Relaxed surfaces of RbNi5Sb3 (Cmcm)

Miller indices refer to the conventional cell with roughly a = 4.0 Å, b = 13.1 Å, c = 12.7 Å. A slab's termination, or an adsorbate's site, needn't be the most stable one. Unless it was free, the lattice is the bulk crystal's, which may come from another functional.

A (131) slab (40 Ni, 8 Rb and 24 Sb atoms), relaxed in r2SCAN with the first 27 atoms held:
72
Lattice="8.8193 0 0 2.7165 13.0432 0 0 0 27.1993" pbc="T T F"
Ni 7.884 7.527 11.592
Sb 8.656 5.125 11.773
Ni 6.103 5.533 12.234
Ni 7.884 10.215 12.212
Ni 10.542 11.177 12.167
Ni 4.322 0.852 12.257
Ni 4.38 12.933 12.302
Sb 3.55 5.942 12.696
Ni 4.322 3.54 12.877
Rb 7.782 2.088 13.037
Ni 1.663 4.385 13.339
Sb 8.656 12.295 13.426
Sb 2.456 1.972 13.537
Ni 6.103 11.726 13.663
Sb 7.033 8.436 13.788
Sb 3.55 11.156 13.899
Ni 7.826 6.023 13.986
Rb 10.526 8.321 14.288
Ni 5.168 6.868 14.448
Sb 5.94 4.466 14.629
Ni 7.826 10.519 15.023
Ni 1.605 0.193 15.113
Ni 3.386 4.875 15.091
Ni 5.168 9.556 15.069
Ni 10.483 12.274 15.159
Sb 9.652 5.283 15.552
Ni 1.605 2.882 15.733
Rb 7.463 9.623 7.917
Sb 3.556 9.821 8.024
Ni 2.694 12.249 8.007
Sb 9.165 12.834 8.211
Sb 2.376 5.811 8.738
Ni 4.244 7.441 8.72
Rb 1.674 2.396 8.76
Ni 1.936 8.217 9.032
Ni 8.824 6.317 9.536
Sb 6.364 6.598 9.65
Ni 10.619 10.776 9.606
Ni 4.33 11.615 9.614
Ni 4.685 0.666 9.705
Ni 7.004 1.686 9.744
Ni 7.065 4.214 10.12
Ni 4.282 5.335 10.351
Sb 8.648 0 10.563
Sb 5.018 2.902 10.622
Ni 8.879 12.24 10.807
Sb 9.683 9.056 11.013
Sb 6.33 11.826 10.965
Ni 1.814 6.632 11.103
Rb 4.478 8.965 11.446
Rb 5.014 1.449 15.863
Ni 7.701 3.753 16.205
Sb 8.655 1.274 16.388
Sb 5.901 11.619 16.394
Ni 3.353 11.305 16.517
Sb 4.465 7.523 16.7
Sb 9.672 10.437 16.741
Ni 5.205 5.103 16.955
Ni 2.413 6.21 17.2
Ni 2.449 8.7 17.57
Ni 4.742 9.765 17.611
Sb 3.126 3.827 17.661
Ni 7.944 11.898 17.69
Ni 9.492 4.105 17.788
Ni 10.37 12.593 17.886
Ni 7.571 2.217 18.295
Sb 7.128 4.631 18.547
Ni 5.253 3.028 18.577
Rb 7.804 8.089 18.572
Sb 2.878 10.686 19.012
Sb 5.886 0.681 19.271
Rb 2.059 0.777 19.444
